Relaxed crystal structures

Na2Ti3O7 (P21/m), relaxed in HSE06:
{"group": "P2_1/m", "cell": {"a": 9.127, "b": 3.776, "c": 8.571, "beta": 101.65}, "sites": [["Na", "2e", 0.5891, 0.25, 0.6794], ["Na", "2e", 0.1573, 0.25, 0.4991], ["Ti", "2e", 0.28, 0.25, 0.0317], ["Ti", "2e", 0.6751, 0.25, 0.2477], ["Ti", "2e", 0.9842, 0.25, 0.146], ["O", "2e", 0.1857, 0.25, 0.2173], ["O", "2e", 0.4606, 0.25, 0.151], ["O", "2e", 0.6541, 0.25, 0.4413], ["O", "2e", 0.9077, 0.25, 0.3224], ["O", "2e", 0.7532, 0.25, 0.0149], ["O", "2e", 0.3184, 0.25, 0.8065], ["O", "2e", 0.0444, 0.25, 0.9162]]}

Rb2ThTi2O7 (I4/mmm), relaxed in r2SCAN:
{"group": "I4/mmm", "cell": {"a": 3.886, "c": 22.456}, "sites": [["Th", "2b", 0, 0, 0.5], ["Rb", "4e", 0, 0, 0.3073], ["Ti", "4e", 0, 0, 0.0936], ["O", "2a", 0, 0, 0], ["O", "8g", 0, 0.5, 0.0758], ["O", "4e", 0, 0, 0.1719]]}

Rb2LaTi2O6F (I4/mmm), relaxed in HSE06:
{"group": "I4/mmm", "cell": {"a": 3.902, "c": 22.633}, "sites": [["La", "2b", 0, 0, 0.5], ["Rb", "4e", 0, 0, 0.3096], ["Ti", "4e", 0, 0, 0.096], ["F", "2a", 0, 0, 0], ["O", "8g", 0, 0.5, 0.0765], ["O", "4e", 0, 0, 0.1721]]}

Ti3O5(OH)2 (Cm), relaxed in HSE06:
{"group": "Cm", "cell": {"a": 16.211, "b": 3.732, "c": 9.196, "beta": 102.08}, "sites": [["Ti", "2a", 0.015, 0, 0.282], ["Ti", "2a", 0.129, 0, 0.6657], ["Ti", "2a", 0.0795, 0, 0.9687], ["Ti", "2a", 0.4791, 0, 0.7074], ["Ti", "2a", 0.3691, 0, 0.3265], ["Ti", "2a", 0.4257, 0, 0.0055], ["O", "2a", 0.1134, 0, 0.1812], ["O", "2a", 0.0743, 0, 0.4612], ["O", "2a", 0.2339, 0, 0.6321], ["O", "2a", 0.1683, 0, 0.8928], ["O", "2a", 0.0097, 0, 0.7493], ["O", "2a", 0.8978, 0, 0.3131], ["O", "2a", 0.9572, 0, 0.0391], ["O", "2a", 0.3872, 0, 0.8111], ["O", "2a", 0.4187, 0, 0.5259], ["O", "2a", 0.2602, 0, 0.3489], ["O", "2a", 0.3282, 0, 0.0905], ["O", "2a", 0.4848, 0, 0.2414], ["O", "2a", 0.5968, 0, 0.6748], ["O", "2a", 0.5438, 0, 0.9507], ["H", "2a", 0.1723, 0, 0.2445], ["H", "2a", 0.2502, 0, 0.4514], ["H", "2a", 0.2888, 0, 0.702], ["H", "2a", 0.2714, 0, 0.0284]]}

K2Ti3O7 (P21/m), relaxed in r2SCAN:
{"group": "P2_1/m", "cell": {"a": 9.198, "b": 3.834, "c": 9.262, "beta": 101.35}, "sites": [["K", "2e", 0.5926, 0.25, 0.6787], ["K", "2e", 0.1577, 0.25, 0.5044], ["Ti", "2e", 0.2798, 0.25, 0.0261], ["Ti", "2e", 0.6727, 0.25, 0.2259], ["Ti", "2e", 0.9839, 0.25, 0.1347], ["O", "2e", 0.185, 0.25, 0.2017], ["O", "2e", 0.4626, 0.25, 0.129], ["O", "2e", 0.6412, 0.25, 0.4048], ["O", "2e", 0.9025, 0.25, 0.2969], ["O", "2e", 0.7542, 0.25, 0.0134], ["O", "2e", 0.318, 0.25, 0.8192], ["O", "2e", 0.0433, 0.25, 0.9212]]}

Rb2ZrTi2O7 (P21/m), relaxed in r2SCAN:
{"group": "P2_1/m", "cell": {"a": 9.476, "b": 3.928, "c": 9.769, "beta": 101.27}, "sites": [["Rb", "2e", 0.5945, 0.25, 0.6793], ["Rb", "2e", 0.1655, 0.25, 0.5112], ["Ti", "2e", 0.2886, 0.25, 0.0256], ["Ti", "2e", 0.6709, 0.25, 0.2179], ["Zr", "2e", 0.9824, 0.25, 0.1359], ["O", "2e", 0.1972, 0.25, 0.1916], ["O", "2e", 0.4658, 0.25, 0.119], ["O", "2e", 0.6312, 0.25, 0.3843], ["O", "2e", 0.8898, 0.25, 0.2991], ["O", "2e", 0.7489, 0.25, 0.0154], ["O", "2e", 0.3199, 0.25, 0.826], ["O", "2e", 0.0493, 0.25, 0.9258]]}

Ba2CdTi2O7 (P-421m), relaxed in HSE06:
{"group": "P-42_1m", "cell": {"a": 8.795, "c": 5.606}, "sites": [["Ba", "4e", 0.3332, 0.1668, 0.5032], ["Cd", "2a", 0, 0, 0], ["Ti", "4e", 0.1397, 0.3603, 0.9434], ["O", "2c", 0.5, 0, 0.1744], ["O", "4e", 0.1444, 0.3556, 0.2593], ["O", "8f", 0.0872, 0.1876, 0.7931]]}

RbTlTi2O5 (Cm), relaxed in HSE06:
{"group": "Cm", "cell": {"a": 11.361, "b": 3.753, "c": 7.197, "beta": 101.76}, "sites": [["Rb", "2a", 0.398, 0, 0.15], ["Tl", "2a", 0.6026, 0, 0.8684], ["Ti", "2a", 0.1533, 0, 0.4186], ["Ti", "2a", 0.8664, 0, 0.5869], ["O", "2a", -0.0033, 0, 0.4669], ["O", "2a", 0.1379, 0, 0.178], ["O", "2a", 0.9181, 0, 0.8296], ["O", "2a", 0.33, 0, 0.5257], ["O", "2a", 0.6865, 0, 0.498]]}

RbTlTi2O5 (P21/c), relaxed in HSE06:
{"group": "P2_1/a", "cell": {"a": 11.33, "b": 7.605, "c": 6.984, "beta": 99.31}, "sites": [["Tl", "4e", 0.1334, 0.1256, 0.132], ["Rb", "4e", 0.1505, 0.624, 0.1481], ["Ti", "4e", 0.8979, 0.1251, 0.4105], ["Ti", "4e", 0.897, 0.625, 0.4118], ["O", "4e", 0.75, 0.1249, 0.4977], ["O", "4e", 0.8809, 0.1191, 0.1617], ["O", "4e", 0.8781, 0.6317, 0.1641], ["O", "4e", 0.0707, 0.1246, 0.5185], ["O", "4e", 0.0701, 0.6253, 0.5227]]}

RbTlTi2O5 (C2/m), relaxed in r2SCAN:
{"group": "C2/m", "cell": {"a": 11.286, "b": 3.809, "c": 13.875, "beta": 97.96}, "sites": [["Tl", "4i", 0.3869, 0, 0.0579], ["Rb", "4i", 0.6049, 0, 0.4244], ["Ti", "4i", 0.1617, 0, 0.2033], ["Ti", "4i", 0.8647, 0, 0.2929], ["O", "4i", 0.0201, 0, 0.2582], ["O", "4i", 0.1492, 0, 0.0756], ["O", "4i", 0.8763, 0, 0.4172], ["O", "4i", 0.3332, 0, 0.2587], ["O", "4i", 0.6923, 0, 0.2344]]}

CsTlTi2O5 (Cm), relaxed in HSE06:
{"group": "Cm", "cell": {"a": 11.374, "b": 3.775, "c": 7.64, "beta": 103.06}, "sites": [["Cs", "2a", 0.398, 0, 0.148], ["Tl", "2a", 0.5972, 0, 0.8493], ["Ti", "2a", 0.1563, 0, 0.4303], ["Ti", "2a", 0.8707, 0, 0.5863], ["O", "2a", 1.0006, 0, 0.4788], ["O", "2a", 0.1341, 0, 0.204], ["O", "2a", 0.9309, 0, 0.8167], ["O", "2a", 0.3349, 0, 0.5318], ["O", "2a", 0.6904, 0, 0.5064]]}

CsTlTi2O5 (P21/c), relaxed in r2SCAN:
{"group": "P2_1/a", "cell": {"a": 11.501, "b": 7.535, "c": 7.752, "beta": 102.93}, "sites": [["Tl", "4e", 0.1764, 0.1265, 0.194], ["Cs", "4e", 0.1396, 0.6353, 0.1304], ["Ti", "4e", 0.8934, 0.1271, 0.4322], ["Ti", "4e", 0.8948, 0.6214, 0.4167], ["O", "4e", 0.7559, 0.1228, 0.5233], ["O", "4e", 0.8435, 0.1475, 0.2068], ["O", "4e", 0.8584, 0.6012, 0.1904], ["O", "4e", 0.0723, 0.1273, 0.5195], ["O", "4e", 0.0727, 0.6226, 0.4953]]}
